Relaxed structures from a DFT study of the reaction H2O* → OH* + H* on Rh(111) precovered with 11.9 O per nm²

They can include metastable forms and reference structures, such as a clean host or a free molecule. Learned potentials proposed many of the starting structures, and made any amorphous part.

A slab (O12Rh64), relaxed in rev-vdW-DF2 with the first 32 atoms held:
76
Lattice="10.7803 0 0 -5.3901 9.336 0 0 0 22.5" pbc="T T F"
Rh 0 1.556 6
Rh 2.695 1.556 6
Rh 5.39 1.556 6
Rh 8.085 1.556 6
Rh -1.347 3.89 6
Rh 1.347 3.89 6
Rh 4.043 3.89 6
Rh 6.738 3.89 6
Rh -2.695 6.224 6
Rh 0 6.224 6
Rh 2.695 6.224 6
Rh 5.39 6.224 6
Rh -4.043 8.558 6
Rh -1.348 8.558 6
Rh 1.348 8.558 6
Rh 4.043 8.558 6
Rh 1.347 0.778 8.2
Rh 4.043 0.778 8.2
Rh 6.738 0.778 8.2
Rh 9.433 0.778 8.2
Rh 0 3.112 8.2
Rh 2.695 3.112 8.2
Rh 5.39 3.112 8.2
Rh 8.085 3.112 8.2
Rh -1.347 5.446 8.2
Rh 1.347 5.446 8.2
Rh 4.043 5.446 8.2
Rh 6.738 5.446 8.2
Rh -2.695 7.78 8.2
Rh 0 7.78 8.2
Rh 2.695 7.78 8.2
Rh 5.39 7.78 8.2
Rh 2.692 0.012 10.349
Rh 4.032 2.334 10.349
Rh 4.043 7.004 10.34
Rh 0.006 0.003 10.389
Rh 5.388 0.003 10.361
Rh 8.092 0.011 10.361
Rh -1.336 2.343 10.377
Rh 1.348 2.336 10.422
Rh 6.745 2.332 10.383
Rh -2.692 4.668 10.377
Rh -0.001 4.657 10.377
Rh 2.697 4.664 10.388
Rh 5.388 4.668 10.379
Rh -4.042 7.007 10.379
Rh -1.34 6.999 10.383
Rh 1.343 6.993 10.36
Rh 1.321 8.576 12.491
Rh 5.434 1.52 12.627
Rh 8.041 1.49 12.611
Rh 4.044 3.902 12.613
Rh 0.036 6.299 12.611
Rh 2.721 6.293 12.602
Rh 5.3 6.279 12.597
Rh -1.294 8.541 12.627
Rh 3.998 8.504 12.602
Rh -4.05 8.555 12.613
Rh -1.349 3.892 12.746
Rh 6.71 3.908 12.683
Rh -2.723 6.242 12.683
Rh -0.039 1.518 12.774
Rh 1.363 3.946 12.773
Rh 2.718 1.546 12.881
O 8.026 3.027 13.845
O 5.373 3.086 13.831
O -1.303 5.543 13.844
O 6.622 5.515 13.834
O -2.679 7.811 13.831
O 9.303 0.649 13.879
O 1.296 0.665 13.923
O 4.206 0.686 13.906
O -0.002 3.115 13.913
O 2.769 3.218 13.922
O 1.396 5.626 13.878
O 4.017 7.019 13.939
